Relaxed structures from a DFT study of the aqueous equilibrium [CrF5(H2O)]²⁻ + F⁻ ⇌ [CrF6]³⁻ + H2O

They can include metastable forms and fragments. Learned potentials proposed many of the starting structures.

A dissolved species (1 Cr and 6 F atoms, charge -3, quartet), relaxed in B3LYP-D4 in a continuum of water:
7
pbc="F F F"
Cr 0 0 0
F -1.726 0.326 -0.838
F 0.886 0.342 -1.699
F -0.886 -0.342 1.699
F 1.727 -0.325 0.838
F -0.137 -1.889 -0.451
F 0.137 1.889 0.45

A dissolved species with 12 outer waters (1 Cr, 6 F, 24 H and 12 O atoms, charge -3, quartet), relaxed in B3LYP-D4 in a continuum of water:
43
pbc="F F F"
Cr 0.788 0.238 0.782
F -1.073 0.593 0.327
F 1.305 0.58 -1.062
F 0.221 -0.169 2.588
F 2.625 -0.082 1.229
F 0.572 -1.645 0.326
F 0.991 2.093 1.231
O 1.799 -1.063 4.576
H 1.193 -0.698 3.893
H 2.48 -1.514 4.031
O -1.842 -1.947 2.7
H -1.092 -1.313 2.666
H -2.244 -1.878 1.81
O -2.816 -1.364 0.043
H -2.315 -1.88 -0.63
H -2.222 -0.585 0.181
O -0.402 0.014 -3.063
H 0.295 0.192 -2.39
H -1.115 0.635 -2.786
O -2.126 1.826 -1.811
H -1.753 1.439 -0.987
H -1.652 2.683 -1.922
O -0.754 4.229 -2.109
H 0.053 4.162 -1.532
H -0.408 4.291 -3.012
O 1.34 -3.757 1.71
H 1.017 -2.988 1.177
H 1.531 -4.449 1.061
O -0.935 -2.408 -1.746
H -0.327 -2.209 -0.996
H -0.834 -1.613 -2.319
O 1.445 4.018 -0.517
H 1.242 3.326 0.162
H 2.094 3.567 -1.102
O 3.086 2.287 -1.994
H 2.965 2.318 -2.954
H 2.453 1.595 -1.678
O 3.487 -2.19 2.592
H 2.83 -2.865 2.31
H 3.231 -1.397 2.059
O -5.066 -0.377 -1.192
H -5.797 -0.947 -0.914
H -4.27 -0.752 -0.739

A dissolved species with 12 outer waters (1 Cr, 6 F, 24 H and 12 O atoms, charge -3, quartet), relaxed in B3LYP-D4 in a continuum of water:
43
pbc="F F F"
Cr 0.574 0.263 0.269
F -1.033 0.933 -0.566
F 1.506 0.568 -1.406
F -0.384 -0.025 1.927
F 2.174 -0.441 1.089
F 0.081 -1.529 -0.318
F 1.049 2.02 0.862
O -2.937 -0.799 1.971
H -2.011 -0.464 2.018
H -2.895 -1.43 1.217
O 0.3 4.238 -0.399
H 0.597 3.47 0.148
H 0.4 3.884 -1.309
O 0.885 -0.538 4.216
H 0.423 -0.356 3.364
H 0.187 -0.852 4.809
O 4.589 -0.505 -0.133
H 3.752 -0.427 0.376
H 4.27 -0.81 -1.008
O -2.286 3.131 0.22
H -1.846 2.289 -0.044
H -1.569 3.781 0.076
O -2.499 -2.319 -0.364
H -2.901 -1.593 -0.891
H -1.542 -2.086 -0.352
O 0.721 2.736 -2.764
H 1.027 1.928 -2.285
H 1.478 3.008 -3.303
O 1.782 -3.352 -1.134
H 1.314 -4.069 -1.586
H 1.082 -2.703 -0.864
O 3.143 -1.275 -2.461
H 2.522 -0.577 -2.147
H 2.743 -2.102 -2.112
O -3.351 0.06 -1.592
H -2.453 0.373 -1.339
H -3.91 0.434 -0.877
O 2.52 -3.068 1.627
H 2.339 -3.409 0.73
H 2.377 -2.101 1.519
O -4.444 1.203 0.797
H -3.866 1.985 0.742
H -3.906 0.527 1.279
